Relaxed structures from a DFT study of gaseous Ir(iPr-amd)(CO)2; name: dicarbonyl(N,N'-diisopropylacetamidinato)iridium

They can include metastable forms and fragments. An ion may have rearranged or come apart. Learned potentials proposed many of the starting structures.

The neutral form of Ir(iPr-amd)(CO)2 (10 C, 17 H, 1 Ir, 2 N and 2 O atoms, singlet), relaxed in ωB97X-D3(BJ):
32
pbc="F F F"
Ir -0.619 1.323 -0.83
C 0.284 -1.943 -2.437
C -0.828 -1.914 -1.385
C -2.213 -1.935 -2.028
N -0.705 -0.74 -0.54
C -0.029 -0.682 0.604
C 0.554 -1.878 1.304
N 0.058 0.581 1.001
C 0.83 1.092 2.12
C 0.089 2.267 2.755
C 2.238 1.486 1.667
H 0.222 -1.049 -3.077
H 0.201 -2.835 -3.08
H 1.278 -1.947 -1.963
H -0.734 -2.814 -0.752
H -2.344 -2.834 -2.652
H -2.999 -1.922 -1.259
H -2.353 -1.052 -2.672
H 0.969 -1.615 2.283
H -0.218 -2.649 1.442
H 1.357 -2.314 0.69
H 0.915 0.299 2.883
H 0.632 2.64 3.637
H -0.007 3.098 2.039
H -0.923 1.966 3.063
H 2.181 2.256 0.882
H 2.828 1.889 2.506
H 2.773 0.619 1.249
C -1.277 1.54 -2.55
O -1.68 1.639 -3.621
C -0.34 3.152 -0.693
O -0.141 4.278 -0.587

The cation of Ir(iPr-amd)(CO)2 (10 C, 17 H, 1 Ir, 2 N and 2 O atoms, charge +1, doublet), relaxed in ωB97X-D3(BJ):
32
pbc="F F F"
Ir -0.422 1.282 -0.883
C 0.184 -2.011 -2.643
C -0.753 -1.924 -1.436
C -2.225 -1.837 -1.837
N -0.4 -0.738 -0.662
C 0.155 -0.735 0.564
C 0.519 -1.942 1.363
N 0.306 0.554 0.885
C 0.89 1.092 2.111
C -0.058 2.136 2.699
C 2.269 1.666 1.776
H 0.062 -1.131 -3.294
H -0.056 -2.909 -3.231
H 1.238 -2.07 -2.332
H -0.604 -2.808 -0.796
H -2.512 -2.751 -2.378
H -2.876 -1.737 -0.956
H -2.402 -0.98 -2.503
H 1.06 -1.674 2.277
H -0.389 -2.498 1.642
H 1.156 -2.609 0.763
H 1.004 0.267 2.83
H 0.345 2.497 3.657
H -0.158 3.002 2.029
H -1.057 1.713 2.881
H 2.181 2.48 1.039
H 2.728 2.075 2.687
H 2.937 0.895 1.365
C -1.167 1.551 -2.606
O -1.617 1.686 -3.64
C -0.235 3.169 -0.737
O -0.105 4.291 -0.634

The anion of Ir(iPr-amd)(CO)2 (10 C, 17 H, 1 Ir, 2 N and 2 O atoms, charge -1, doublet), relaxed in ωB97X-D3(BJ):
32
pbc="F F F"
Ir -0.701 1.436 -0.892
C 0.141 -2.137 -2.547
C -0.8 -1.933 -1.352
C -2.259 -1.865 -1.809
N -0.473 -0.72 -0.645
C 0.354 -0.634 0.385
C 0.919 -1.836 1.108
N 0.603 0.632 0.682
C 1.269 1.111 1.868
C 0.276 1.268 3.028
C 1.956 2.439 1.549
H 0.072 -1.264 -3.215
H -0.114 -3.048 -3.117
H 1.188 -2.216 -2.21
H -0.698 -2.808 -0.677
H -2.551 -2.776 -2.36
H -2.926 -1.74 -0.942
H -2.402 -0.991 -2.464
H 1.597 -1.541 1.918
H 0.106 -2.441 1.542
H 1.475 -2.481 0.409
H 2.056 0.396 2.183
H 0.764 1.672 3.933
H -0.534 1.95 2.722
H -0.182 0.298 3.282
H 1.208 3.181 1.23
H 2.496 2.832 2.429
H 2.668 2.31 0.719
C -1.267 1.651 -2.624
O -1.753 1.861 -3.674
C -1.13 3.133 -0.342
O -1.357 4.264 -0.117
